Relaxed structures from a DFT study of SiF3I adsorbed on Si-terminated NiSi2(111)

They can include metastable forms and reference structures, such as a clean host or a free molecule. Learned potentials proposed many of the starting structures, and made any amorphous part.

A slab (F3INi36Si73), relaxed in rev-vdW-DF2 with the first 54 atoms held:
113
Lattice="11.5344 0 0 -5.7672 9.9891 0 0 0 30" pbc="T T F"
Si 0 2.22 6
Si 3.845 2.22 6
Si 7.69 2.22 6
Si -1.922 5.55 6
Si 1.922 5.55 6
Si 5.767 5.55 6
Si -3.845 8.879 6
Si 0 8.879 6
Si 3.845 8.879 6
Ni 1.922 1.11 6.785
Ni 5.767 1.11 6.785
Ni 9.612 1.11 6.785
Ni 0 4.44 6.785
Ni 3.845 4.44 6.785
Ni 7.69 4.44 6.785
Ni -1.922 7.769 6.785
Ni 1.922 7.769 6.785
Ni 5.767 7.769 6.785
Si 0 0 7.57
Si 3.845 0 7.57
Si 7.69 0 7.57
Si -1.922 3.33 7.57
Si 1.922 3.33 7.57
Si 5.767 3.33 7.57
Si -3.845 6.659 7.57
Si 0 6.659 7.57
Si 3.845 6.659 7.57
Si 1.922 1.11 9.139
Si 5.767 1.11 9.139
Si 9.612 1.11 9.139
Si 0 4.44 9.139
Si 3.845 4.44 9.139
Si 7.69 4.44 9.139
Si -1.922 7.769 9.139
Si 1.922 7.769 9.139
Si 5.767 7.769 9.139
Ni 0 0 9.924
Ni 3.845 0 9.924
Ni 7.69 0 9.924
Ni -1.922 3.33 9.924
Ni 1.922 3.33 9.924
Ni 5.767 3.33 9.924
Ni -3.845 6.659 9.924
Ni 0 6.659 9.924
Ni 3.845 6.659 9.924
Si 0 2.22 10.709
Si 3.845 2.22 10.709
Si 7.69 2.22 10.709
Si -1.922 5.55 10.709
Si 1.922 5.55 10.709
Si 5.767 5.55 10.709
Si -3.845 8.879 10.709
Si 0 8.879 10.709
Si 3.845 8.879 10.709
Si -1.888 3.31 12.272
Si 1.957 3.31 12.271
Si 5.801 3.31 12.272
Si -3.811 6.64 12.272
Si 0.034 6.64 12.272
Si 3.879 6.64 12.271
Si -5.733 9.969 12.27
Si -1.888 9.97 12.271
Si 1.956 9.969 12.271
Ni 0.037 2.198 13.063
Ni 3.881 2.199 13.065
Ni 7.727 2.198 13.063
Ni -1.885 5.528 13.064
Ni 1.959 5.529 13.065
Ni 5.803 5.529 13.063
Ni -3.808 8.859 13.064
Ni 0.037 8.857 13.065
Ni 3.882 8.858 13.065
Si 0.039 4.417 13.85
Si 7.728 4.417 13.849
Si -1.883 7.747 13.85
Si 1.961 1.087 13.852
Si 5.807 1.087 13.851
Si 9.651 1.087 13.852
Si 3.884 4.418 13.851
Si 1.962 7.747 13.853
Si 5.806 7.747 13.852
Si 0.057 2.187 15.442
Si 3.899 2.188 15.445
Si 7.745 2.187 15.442
Si -1.865 5.519 15.445
Si 1.978 5.519 15.444
Si 5.821 5.518 15.442
Si -3.79 8.849 15.442
Si 0.056 8.847 15.445
Si 3.901 8.848 15.445
Ni 1.978 1.078 16.16
Ni 5.823 1.078 16.158
Ni 9.668 1.078 16.159
Ni 0.057 4.407 16.154
Ni 3.9 4.408 16.158
Ni 7.744 4.407 16.154
Ni -1.867 7.739 16.154
Ni 1.98 7.739 16.16
Ni 5.823 7.738 16.159
Si -1.867 3.297 16.879
Si 1.977 3.299 16.885
Si 5.822 3.298 16.878
Si -3.79 6.629 16.88
Si 0.056 6.628 16.887
Si 3.902 6.627 16.887
Si -5.712 9.958 16.886
Si -1.867 9.956 16.885
Si 1.978 9.959 16.886
F 7.625 2.846 19.985
F 6.341 5.067 20.001
I -1.908 5.484 20.259
Si 7.571 4.292 20.632
F 7.29 4.118 22.18

A slab (F3INi36Si73), relaxed in rev-vdW-DF2 with the first 54 atoms held:
113
Lattice="11.5344 0 0 -5.7672 9.9891 0 0 0 30" pbc="T T F"
Si 0 2.22 6
Si 3.845 2.22 6
Si 7.69 2.22 6
Si -1.922 5.55 6
Si 1.922 5.55 6
Si 5.767 5.55 6
Si -3.845 8.879 6
Si 0 8.879 6
Si 3.845 8.879 6
Ni 1.922 1.11 6.785
Ni 5.767 1.11 6.785
Ni 9.612 1.11 6.785
Ni 0 4.44 6.785
Ni 3.845 4.44 6.785
Ni 7.69 4.44 6.785
Ni -1.922 7.769 6.785
Ni 1.922 7.769 6.785
Ni 5.767 7.769 6.785
Si 0 0 7.57
Si 3.845 0 7.57
Si 7.69 0 7.57
Si -1.922 3.33 7.57
Si 1.922 3.33 7.57
Si 5.767 3.33 7.57
Si -3.845 6.659 7.57
Si 0 6.659 7.57
Si 3.845 6.659 7.57
Si 1.922 1.11 9.139
Si 5.767 1.11 9.139
Si 9.612 1.11 9.139
Si 0 4.44 9.139
Si 3.845 4.44 9.139
Si 7.69 4.44 9.139
Si -1.922 7.769 9.139
Si 1.922 7.769 9.139
Si 5.767 7.769 9.139
Ni 0 0 9.924
Ni 3.845 0 9.924
Ni 7.69 0 9.924
Ni -1.922 3.33 9.924
Ni 1.922 3.33 9.924
Ni 5.767 3.33 9.924
Ni -3.845 6.659 9.924
Ni 0 6.659 9.924
Ni 3.845 6.659 9.924
Si 0 2.22 10.709
Si 3.845 2.22 10.709
Si 7.69 2.22 10.709
Si -1.922 5.55 10.709
Si 1.922 5.55 10.709
Si 5.767 5.55 10.709
Si -3.845 8.879 10.709
Si 0 8.879 10.709
Si 3.845 8.879 10.709
Si -1.888 3.31 12.272
Si 1.956 3.311 12.271
Si 5.801 3.31 12.272
Si -3.811 6.64 12.272
Si 0.034 6.639 12.271
Si 3.879 6.64 12.27
Si -5.733 9.97 12.271
Si -1.889 9.969 12.272
Si 1.957 9.969 12.272
Ni 0.037 2.2 13.065
Ni 3.881 2.2 13.063
Ni 7.727 2.199 13.064
Ni -1.885 5.528 13.065
Ni 1.959 5.529 13.065
Ni 5.804 5.529 13.064
Ni -3.808 8.858 13.065
Ni 0.037 8.857 13.063
Ni 3.882 8.857 13.063
Si 5.806 1.087 13.849
Si 9.652 1.087 13.849
Si 1.962 1.088 13.851
Si 0.04 4.418 13.853
Si 3.884 4.417 13.852
Si 7.729 4.418 13.85
Si -1.883 7.746 13.851
Si 1.962 7.747 13.852
Si 5.806 7.747 13.852
Si 0.056 2.189 15.444
Si 3.899 2.188 15.442
Si 7.747 2.189 15.445
Si -1.866 5.517 15.445
Si 1.978 5.518 15.445
Si 5.822 5.519 15.443
Si -3.79 8.847 15.445
Si 0.055 8.846 15.442
Si 3.902 8.846 15.442
Ni 1.978 1.078 16.158
Ni 5.822 1.078 16.154
Ni 9.669 1.077 16.153
Ni 0.058 4.409 16.16
Ni 3.9 4.408 16.159
Ni 7.745 4.409 16.155
Ni -1.867 7.737 16.158
Ni 1.978 7.737 16.158
Ni 5.823 7.737 16.16
Si -1.866 3.298 16.887
Si 1.979 3.297 16.887
Si 5.822 3.299 16.881
Si -3.789 6.627 16.885
Si 0.056 6.63 16.886
Si 3.9 6.628 16.886
Si -5.713 9.958 16.885
Si -1.867 9.957 16.878
Si 1.979 9.956 16.878
F 4.426 1.7 20.025
F -0.037 9.481 19.967
I 7.71 2.143 20.258
Si 5.669 0.928 20.634
F 5.405 0.73 22.182

A slab (F3INi36Si73), relaxed in rev-vdW-DF2 with the first 54 atoms held:
113
Lattice="11.5344 0 0 -5.7672 9.9891 0 0 0 30" pbc="T T F"
Si 0 2.22 6
Si 3.845 2.22 6
Si 7.69 2.22 6
Si -1.922 5.55 6
Si 1.922 5.55 6
Si 5.767 5.55 6
Si -3.845 8.879 6
Si 0 8.879 6
Si 3.845 8.879 6
Ni 1.922 1.11 6.785
Ni 5.767 1.11 6.785
Ni 9.612 1.11 6.785
Ni 0 4.44 6.785
Ni 3.845 4.44 6.785
Ni 7.69 4.44 6.785
Ni -1.922 7.769 6.785
Ni 1.922 7.769 6.785
Ni 5.767 7.769 6.785
Si 0 0 7.57
Si 3.845 0 7.57
Si 7.69 0 7.57
Si -1.922 3.33 7.57
Si 1.922 3.33 7.57
Si 5.767 3.33 7.57
Si -3.845 6.659 7.57
Si 0 6.659 7.57
Si 3.845 6.659 7.57
Si 1.922 1.11 9.139
Si 5.767 1.11 9.139
Si 9.612 1.11 9.139
Si 0 4.44 9.139
Si 3.845 4.44 9.139
Si 7.69 4.44 9.139
Si -1.922 7.769 9.139
Si 1.922 7.769 9.139
Si 5.767 7.769 9.139
Ni 0 0 9.924
Ni 3.845 0 9.924
Ni 7.69 0 9.924
Ni -1.922 3.33 9.924
Ni 1.922 3.33 9.924
Ni 5.767 3.33 9.924
Ni -3.845 6.659 9.924
Ni 0 6.659 9.924
Ni 3.845 6.659 9.924
Si 0 2.22 10.709
Si 3.845 2.22 10.709
Si 7.69 2.22 10.709
Si -1.922 5.55 10.709
Si 1.922 5.55 10.709
Si 5.767 5.55 10.709
Si -3.845 8.879 10.709
Si 0 8.879 10.709
Si 3.845 8.879 10.709
Si -1.888 3.31 12.272
Si 1.957 3.31 12.271
Si 5.801 3.31 12.272
Si -3.811 6.64 12.271
Si 0.034 6.64 12.271
Si 3.878 6.639 12.27
Si -5.732 9.968 12.271
Si -1.888 9.969 12.272
Si 1.956 9.969 12.272
Ni 0.038 2.198 13.062
Ni 3.882 2.199 13.066
Ni 7.725 2.198 13.064
Ni -1.885 5.529 13.062
Ni 1.96 5.528 13.064
Ni 5.802 5.529 13.063
Ni -3.808 8.858 13.066
Ni 0.037 8.858 13.066
Ni 3.882 8.856 13.063
Si 9.652 1.086 13.845
Si 0.039 4.417 13.849
Si 7.728 4.418 13.846
Si 1.962 1.087 13.853
Si 5.806 1.087 13.854
Si 3.884 4.417 13.853
Si -1.883 7.747 13.853
Si 1.962 7.746 13.853
Si 5.806 7.746 13.853
Si 0.058 2.186 15.441
Si 3.901 2.188 15.446
Si 7.744 2.187 15.444
Si -1.867 5.52 15.441
Si 1.978 5.518 15.443
Si 5.82 5.519 15.442
Si -3.789 8.847 15.448
Si 0.055 8.847 15.446
Si 3.901 8.844 15.441
Ni 9.669 1.075 16.147
Ni 7.743 4.41 16.148
Ni 1.979 1.078 16.161
Ni 5.824 1.078 16.163
Ni 0.056 4.408 16.153
Ni 3.899 4.408 16.16
Ni -1.866 7.737 16.161
Ni 1.978 7.736 16.16
Ni 5.823 7.737 16.161
Si -1.869 3.297 16.863
Si 1.975 3.298 16.887
Si 5.823 3.301 16.884
Si -3.789 6.625 16.887
Si 0.055 6.625 16.886
Si 3.9 6.628 16.885
Si -5.714 9.959 16.887
Si -1.867 9.957 16.888
Si 1.981 9.956 16.883
F -0.36 2.474 20.005
F -1.529 4.757 20.119
I 7.872 2.214 20.302
Si -1.54 3.279 20.691
F -1.23 3.36 22.241

A slab (F3INi36Si73), relaxed in rev-vdW-DF2 with the first 54 atoms held:
113
Lattice="11.5344 0 0 -5.7672 9.9891 0 0 0 30" pbc="T T F"
Si 0 2.22 6
Si 3.845 2.22 6
Si 7.69 2.22 6
Si -1.922 5.55 6
Si 1.922 5.55 6
Si 5.767 5.55 6
Si -3.845 8.879 6
Si 0 8.879 6
Si 3.845 8.879 6
Ni 1.922 1.11 6.785
Ni 5.767 1.11 6.785
Ni 9.612 1.11 6.785
Ni 0 4.44 6.785
Ni 3.845 4.44 6.785
Ni 7.69 4.44 6.785
Ni -1.922 7.769 6.785
Ni 1.922 7.769 6.785
Ni 5.767 7.769 6.785
Si 0 0 7.57
Si 3.845 0 7.57
Si 7.69 0 7.57
Si -1.922 3.33 7.57
Si 1.922 3.33 7.57
Si 5.767 3.33 7.57
Si -3.845 6.659 7.57
Si 0 6.659 7.57
Si 3.845 6.659 7.57
Si 1.922 1.11 9.139
Si 5.767 1.11 9.139
Si 9.612 1.11 9.139
Si 0 4.44 9.139
Si 3.845 4.44 9.139
Si 7.69 4.44 9.139
Si -1.922 7.769 9.139
Si 1.922 7.769 9.139
Si 5.767 7.769 9.139
Ni 0 0 9.924
Ni 3.845 0 9.924
Ni 7.69 0 9.924
Ni -1.922 3.33 9.924
Ni 1.922 3.33 9.924
Ni 5.767 3.33 9.924
Ni -3.845 6.659 9.924
Ni 0 6.659 9.924
Ni 3.845 6.659 9.924
Si 0 2.22 10.709
Si 3.845 2.22 10.709
Si 7.69 2.22 10.709
Si -1.922 5.55 10.709
Si 1.922 5.55 10.709
Si 5.767 5.55 10.709
Si -3.845 8.879 10.709
Si 0 8.879 10.709
Si 3.845 8.879 10.709
Si -1.888 3.31 12.272
Si 1.957 3.31 12.272
Si 5.801 3.31 12.27
Si -3.811 6.64 12.271
Si 0.034 6.64 12.272
Si 3.879 6.64 12.271
Si -5.733 9.969 12.272
Si -1.888 9.969 12.271
Si 1.957 9.969 12.271
Ni 0.037 2.198 13.064
Ni 3.882 2.199 13.063
Ni 7.726 2.199 13.064
Ni -1.887 5.528 13.063
Ni 1.96 5.528 13.063
Ni 5.804 5.528 13.065
Ni -3.809 8.857 13.065
Ni 0.037 8.858 13.065
Ni 3.882 8.858 13.065
Si 1.962 1.087 13.85
Si 9.651 1.087 13.85
Si 0.039 4.418 13.849
Si 5.806 1.088 13.852
Si 3.884 4.417 13.852
Si 7.729 4.417 13.852
Si -1.884 7.747 13.851
Si 1.962 7.747 13.851
Si 5.806 7.746 13.853
Si 0.055 2.186 15.445
Si 3.902 2.187 15.442
Si 7.743 2.188 15.442
Si -1.868 5.519 15.442
Si 1.978 5.519 15.442
Si 5.822 5.517 15.445
Si -3.791 8.847 15.444
Si 0.055 8.848 15.445
Si 3.901 8.847 15.444
Ni 1.979 1.077 16.154
Ni 5.823 1.078 16.16
Ni 9.666 1.078 16.155
Ni 0.055 4.409 16.154
Ni 3.9 4.407 16.159
Ni 7.744 4.408 16.159
Ni -1.868 7.738 16.158
Ni 1.978 7.738 16.158
Ni 5.822 7.735 16.16
Si -1.869 3.298 16.88
Si 1.979 3.298 16.879
Si 5.822 3.298 16.886
Si -3.788 6.627 16.886
Si 0.055 6.628 16.878
Si 3.898 6.626 16.886
Si -5.712 9.956 16.887
Si -1.869 9.958 16.886
Si 1.978 9.958 16.885
F -1.201 5.314 20.011
F 1.364 5.293 19.984
I 0.059 2.251 20.264
Si 0.083 4.627 20.637
F 0.103 4.957 22.184

A slab (F3INi36Si73), relaxed in rev-vdW-DF2 with the first 54 atoms held:
113
Lattice="11.5344 0 0 -5.7672 9.9891 0 0 0 30" pbc="T T F"
Si 0 2.22 6
Si 3.845 2.22 6
Si 7.69 2.22 6
Si -1.922 5.55 6
Si 1.922 5.55 6
Si 5.767 5.55 6
Si -3.845 8.879 6
Si 0 8.879 6
Si 3.845 8.879 6
Ni 1.922 1.11 6.785
Ni 5.767 1.11 6.785
Ni 9.612 1.11 6.785
Ni 0 4.44 6.785
Ni 3.845 4.44 6.785
Ni 7.69 4.44 6.785
Ni -1.922 7.769 6.785
Ni 1.922 7.769 6.785
Ni 5.767 7.769 6.785
Si 0 0 7.57
Si 3.845 0 7.57
Si 7.69 0 7.57
Si -1.922 3.33 7.57
Si 1.922 3.33 7.57
Si 5.767 3.33 7.57
Si -3.845 6.659 7.57
Si 0 6.659 7.57
Si 3.845 6.659 7.57
Si 1.922 1.11 9.139
Si 5.767 1.11 9.139
Si 9.612 1.11 9.139
Si 0 4.44 9.139
Si 3.845 4.44 9.139
Si 7.69 4.44 9.139
Si -1.922 7.769 9.139
Si 1.922 7.769 9.139
Si 5.767 7.769 9.139
Ni 0 0 9.924
Ni 3.845 0 9.924
Ni 7.69 0 9.924
Ni -1.922 3.33 9.924
Ni 1.922 3.33 9.924
Ni 5.767 3.33 9.924
Ni -3.845 6.659 9.924
Ni 0 6.659 9.924
Ni 3.845 6.659 9.924
Si 0 2.22 10.709
Si 3.845 2.22 10.709
Si 7.69 2.22 10.709
Si -1.922 5.55 10.709
Si 1.922 5.55 10.709
Si 5.767 5.55 10.709
Si -3.845 8.879 10.709
Si 0 8.879 10.709
Si 3.845 8.879 10.709
Si -1.889 3.31 12.272
Si 1.957 3.31 12.272
Si 5.802 3.31 12.271
Si -3.811 6.64 12.271
Si 0.034 6.64 12.272
Si 3.879 6.64 12.272
Si -5.733 9.969 12.271
Si -1.888 9.969 12.27
Si 1.957 9.969 12.271
Ni 0.037 2.198 13.063
Ni 3.882 2.198 13.063
Ni 7.726 2.198 13.065
Ni -1.886 5.529 13.063
Ni 1.959 5.528 13.064
Ni 5.804 5.529 13.065
Ni -3.808 8.858 13.065
Ni 0.036 8.858 13.063
Ni 3.882 8.857 13.065
Si 0.039 4.417 13.849
Si 3.884 4.417 13.849
Si 1.961 7.747 13.85
Si 1.962 1.087 13.852
Si 5.806 1.087 13.852
Si 9.652 1.087 13.851
Si 7.729 4.417 13.851
Si -1.883 7.747 13.852
Si 5.807 7.747 13.853
Si 0.055 2.187 15.442
Si 3.902 2.187 15.442
Si 7.744 2.187 15.445
Si -1.868 5.518 15.442
Si 1.979 5.518 15.445
Si 5.823 5.519 15.444
Si -3.789 8.848 15.445
Si 0.055 8.849 15.442
Si 3.901 8.846 15.444
Ni 1.978 1.078 16.159
Ni 5.823 1.078 16.16
Ni 9.668 1.077 16.158
Ni 0.055 4.407 16.154
Ni 3.902 4.407 16.154
Ni 7.745 4.408 16.158
Ni -1.867 7.738 16.159
Ni 1.978 7.738 16.154
Ni 5.825 7.739 16.16
Si -1.867 3.298 16.878
Si 1.979 3.297 16.879
Si 5.822 3.299 16.885
Si -3.788 6.627 16.887
Si 0.054 6.628 16.88
Si 3.901 6.628 16.887
Si -5.712 9.959 16.886
Si -1.867 9.957 16.886
Si 1.978 9.956 16.885
F -0.066 2.837 19.99
F -1.349 5.058 19.996
I 1.937 5.474 20.26
Si -0.121 4.284 20.632
F -0.405 4.116 22.18
